Relaxed structures from a DFT study of the reaction Si-H* + Hf(MeCp)2Me(OMe) → Si-Hf(MeCp)2(OMe)* + CH4 (ligand exchange on a hydrogen-ended surface) on Si(100)-(2×1), with one H on each dimer atom

They can include metastable forms and reference structures, such as a clean host or a free molecule. Learned potentials proposed many of the starting structures, and made any amorphous part.

A slab (C13H40HfOSi56), relaxed in r2SCAN+rVV10 with the first 32 atoms held:
111
Lattice="10.8715 0 0 0 10.8715 0 0 0 30" pbc="T T F"
H 0.806 0.806 6.006
H 6.239 0.804 6
H 1.912 1.912 6.006
H 7.35 1.914 6
H 3.524 3.524 6.006
H 8.957 3.522 6
H 4.63 4.63 6.006
H 10.068 4.632 6
H 0.804 6.239 6
H 6.242 6.242 6.006
H 7.348 7.348 6.006
H 1.914 7.35 6
H 3.522 8.957 6
H 8.959 8.959 6.006
H 4.632 10.068 6
H 10.066 10.066 6.006
Si 0 0 6.928
Si 5.436 0 6.928
Si 2.718 2.718 6.928
Si 8.154 2.718 6.928
Si 0 5.436 6.928
Si 5.436 5.436 6.928
Si 2.718 8.154 6.928
Si 8.154 8.154 6.928
Si 4.077 1.359 8.287
Si 9.513 1.359 8.287
Si 1.359 4.077 8.287
Si 6.795 4.077 8.287
Si 4.077 6.795 8.287
Si 9.513 6.795 8.287
Si 1.359 9.513 8.287
Si 6.795 9.513 8.287
Si 8.132 0.026 9.645
Si 5.473 2.68 9.633
Si 10.847 2.739 9.646
Si 2.692 5.463 9.635
Si 0.011 8.141 9.639
Si 5.413 8.178 9.644
Si 8.178 5.413 9.654
Si 2.741 10.85 9.653
Si 1.342 1.349 10.93
Si 4.085 4.065 10.877
Si 6.804 6.813 10.926
Si 9.508 9.521 10.929
Si 6.805 1.357 11.094
Si 9.506 4.06 11.096
Si 1.345 6.802 11.063
Si 4.092 9.521 11.093
Si 2.727 2.723 12.197
Si 5.443 5.412 12.189
Si 10.848 0.003 12.271
Si 8.139 8.194 12.263
Si 8.17 2.685 12.525
Si 10.861 5.447 12.465
Si 2.697 8.164 12.455
Si 5.473 10.863 12.509
Si 4.127 6.694 13.627
Si 4.017 1.45 13.686
Si 1.441 4.012 13.672
Si 6.72 4.153 13.714
Si 9.437 6.891 13.711
Si 1.277 9.584 13.738
Si 9.552 1.213 13.826
Si 6.926 9.486 13.826
Si 5.878 7.633 14.843
Si 2.239 0.526 14.905
Si 0.526 2.228 14.885
Si 4.914 3.244 14.915
Si 3.215 4.942 14.903
Si 7.62 5.982 14.898
Si 10.349 8.663 14.96
Si 8.648 10.375 15.269
H 5.348 7.851 16.214
H 2.647 0.181 16.304
H 0.227 2.698 16.267
H 5.277 2.866 16.311
H 8.15 3.336 16.348
H 2.84 5.344 16.294
H 7.981 5.696 16.321
H 10.82 8.163 16.293
H 5.552 10.168 16.72
H 0.402 10.75 16.943
H 7.194 8.102 17.334
C 7.975 3.216 17.423
O 7.717 1.88 17.711
H 7.118 3.841 17.696
C 6.033 9.994 17.671
C 10.803 0.009 17.903
H 8.865 3.586 17.949
H 4.883 1.619 17.976
C 6.899 8.904 17.992
Hf 8.316 0.091 18.059
H 10.657 2.218 18.103
C 10.5 1.239 18.526
H 10.521 8.781 18.598
C 10.42 9.84 18.786
C 5.889 10.802 18.814
C 5.033 1.142 18.943
H 4.051 0.87 19.339
C 7.295 9.047 19.326
H 5.478 1.875 19.617
C 9.915 0.977 19.789
C 6.724 10.252 19.824
H 7.955 8.383 19.861
C 9.89 10.442 19.949
H 8.956 2.831 20.305
C 9.466 1.995 20.787
H 9.51 9.927 20.818
H 6.829 10.642 20.827
H 10.322 2.402 21.332
H 8.785 1.559 21.519
